Relaxed structures: Fm-3m CaF2(111) on Pmn21 Ag3PSe4(010)

4 cells of CaF2(111) on 1 of Ag3PSe4(010), with [1-21] along [001]; the film is strained by +3.9% and +2.6% in the plane and −3.0% along its normal. The learned potential PET-MAD placed the film on the substrate, for up to three pairs of terminations. DFT then relaxed up to 6 Å on each side of the interface, with the rest of the substrate held and the rest of the film rigid, and the same atoms of each slab alone.

The interface (24 Ag, 24 Ca, 48 F, 8 P and 32 Se atoms), relaxed in r2SCAN+rVV10:
136
Lattice="6.8173 0 0 0 7.9721 0 0 0 60.48" pbc="T T F"
Se 3.828 1.784 7.54
Se 3.832 6.195 7.539
Se 0.912 7.962 8.529
P 3.138 0.003 8.683
Ag 6.082 2.116 8.684
Ag 6.08 5.837 8.672
Ag 3.67 3.989 9.044
Se 0.799 3.983 9.572
Se 4.055 0.003 10.743
Ag 6.797 0 11.013
Se 4.387 3.985 11.576
P 6.618 3.987 11.554
Ag 3.01 1.806 12.307
Ag 3.01 6.166 12.307
Se 0.468 2.17 12.635
Se 0.468 5.802 12.635
Se 3.877 1.816 14.844
Se 3.877 6.157 14.844
Ag 6.419 2.18 15.172
Ag 6.419 5.792 15.172
Se 0.975 0 15.92
P 3.195 0 15.964
Ag 3.405 3.986 16.289
Se 0.72 3.986 16.664
Se 4.129 0 17.981
Ag 6.814 0 18.356
Se 4.384 3.986 18.725
P 6.604 3.986 18.681
Ag 3.01 1.806 19.473
Ag 3.01 6.166 19.473
Se 0.468 2.17 19.801
Se 0.468 5.802 19.801
Se 3.877 1.816 22.01
Se 3.877 6.157 22.01
Ag 6.419 2.18 22.338
Ag 6.419 5.792 22.338
Se 0.975 0 23.086
P 3.195 0 23.129
Ag 3.405 3.986 23.455
Se 0.72 3.986 23.83
Se 4.129 0 25.147
Ag 6.814 0 25.522
P 6.604 3.986 25.847
Se 4.384 3.986 25.891
Ag 3.01 1.806 26.639
Ag 3.01 6.166 26.639
Se 0.468 2.17 26.967
Se 0.468 5.802 26.967
Se 3.877 1.816 29.176
Se 3.877 6.157 29.176
Ag 6.419 2.18 29.503
Ag 6.419 5.792 29.503
Se 0.989 0 30.198
P 3.212 0 30.293
Ag 3.473 3.986 30.66
Se 0.731 3.986 31.004
Se 4.241 0 32.277
Ag 0.266 0.005 32.692
P 6.603 3.988 33.018
Se 4.37 3.985 33.129
Ag 2.889 1.767 33.587
Ag 2.891 6.201 33.587
Se 0.404 5.82 34.149
Se 0.405 2.159 34.151
F 3.464 1.913 36.081
F 3.464 6.064 36.082
F 0.039 0.003 36.325
F 6.772 3.989 36.65
Ca 2.304 0.003 37.008
Ca 5.695 1.984 36.967
Ca 2.237 3.989 36.98
Ca 5.695 5.995 36.967
F 4.543 0.003 37.725
F 1.257 1.963 37.715
F 4.415 3.988 37.696
F 1.257 6.015 37.715
F 5.707 2.004 39.243
F 5.706 5.973 39.243
F 2.295 0.003 39.308
F 2.25 3.989 39.29
Ca 4.562 0.003 40.011
Ca 1.152 2.001 40.003
Ca 4.552 3.989 39.99
Ca 1.152 5.977 40.003
F 0.005 0.003 40.73
F 3.437 2.001 40.729
F 6.815 3.989 40.739
F 3.437 5.976 40.729
F 4.549 0.003 42.31
F 1.141 1.996 42.31
F 4.549 3.989 42.31
F 1.141 5.982 42.31
Ca 0.005 0.003 43.038
Ca 3.413 1.996 43.038
Ca 0.005 3.989 43.038
Ca 3.413 5.982 43.038
F 2.278 0.001 43.766
F 5.686 1.994 43.766
F 2.278 3.987 43.766
F 5.686 5.98 43.766
F 0.004 0.003 45.349
F 3.413 1.996 45.349
F 0.004 3.989 45.349
F 3.413 5.982 45.349
Ca 2.277 0.003 46.077
Ca 5.686 1.996 46.077
Ca 2.277 3.989 46.077
Ca 5.686 5.982 46.077
F 4.55 0.001 46.804
F 1.141 1.994 46.804
F 4.55 3.987 46.804
F 1.141 5.98 46.804
F 2.269 0 48.389
F 5.678 1.993 48.389
F 2.269 3.986 48.389
F 5.678 5.979 48.389
Ca 4.537 0.001 49.12
Ca 1.129 1.994 49.12
Ca 4.537 3.987 49.12
Ca 1.129 5.98 49.12
F 3.404 1.992 49.855
F 6.813 3.985 49.855
F 3.404 5.978 49.855
F 6.813 7.971 49.855
F 1.121 1.992 51.408
F 4.53 3.985 51.408
F 1.121 5.978 51.408
F 4.53 7.971 51.408
Ca 3.393 1.99 52.15
Ca 6.802 3.982 52.15
Ca 3.393 5.976 52.15
Ca 6.802 7.969 52.15
F 5.661 1.991 52.902
F 2.253 3.984 52.902
F 5.661 5.977 52.902
F 2.253 7.97 52.902

The strained slab of Fm-3m CaF2(111) alone (24 Ca and 48 F atoms), relaxed in r2SCAN+rVV10:
72
Lattice="6.8173 0 0 0 7.9721 0 0 0 30.24" pbc="T T F"
F 0.066 0.004 6.779
F 3.48 1.996 6.776
F 0.067 3.989 6.778
F 3.48 5.983 6.778
Ca 2.333 0.001 7.53
Ca 5.74 1.995 7.527
Ca 2.336 3.987 7.528
Ca 5.741 5.981 7.528
F 4.605 0 8.272
F 1.2 1.995 8.27
F 4.606 3.988 8.273
F 1.201 5.979 8.27
F 2.318 0.001 9.823
F 5.729 1.994 9.822
F 2.321 3.987 9.823
F 5.729 5.981 9.823
Ca 4.589 0.001 10.558
Ca 1.181 1.994 10.557
Ca 4.59 3.986 10.558
Ca 1.181 5.978 10.557
F 0.045 0.001 11.287
F 3.455 1.993 11.288
F 0.043 3.986 11.289
F 3.456 5.98 11.288
F 4.579 0.001 12.872
F 1.17 1.994 12.872
F 4.579 3.987 12.872
F 1.17 5.98 12.872
Ca 0.035 0.001 13.6
Ca 3.443 1.994 13.6
Ca 0.035 3.987 13.6
Ca 3.443 5.98 13.6
F 5.716 1.992 14.328
F 2.308 3.985 14.328
F 5.716 5.978 14.328
F 2.308 7.971 14.328
F 0.034 0.001 15.911
F 3.443 1.994 15.911
F 0.034 3.987 15.911
F 3.443 5.98 15.911
Ca 2.307 0.001 16.639
Ca 5.716 1.994 16.639
Ca 2.307 3.987 16.639
Ca 5.716 5.98 16.639
F 1.171 1.992 17.367
F 4.58 3.985 17.367
F 1.171 5.978 17.367
F 4.58 7.971 17.367
F 5.707 1.991 18.951
F 2.299 3.984 18.951
F 5.707 5.977 18.951
F 2.299 7.97 18.951
Ca 1.159 1.992 19.683
Ca 4.567 3.985 19.683
Ca 1.159 5.978 19.683
Ca 4.567 7.971 19.683
F 3.434 1.99 20.418
F 0.025 3.983 20.418
F 3.434 5.976 20.418
F 0.025 7.969 20.418
F 1.151 1.99 21.97
F 4.56 3.983 21.97
F 1.151 5.976 21.97
F 4.56 7.969 21.97
Ca 3.423 1.987 22.713
Ca 0.014 3.98 22.713
Ca 3.423 5.973 22.713
Ca 0.014 7.966 22.713
F 5.691 1.989 23.464
F 2.283 3.982 23.464
F 5.691 5.975 23.464
F 2.283 7.968 23.464
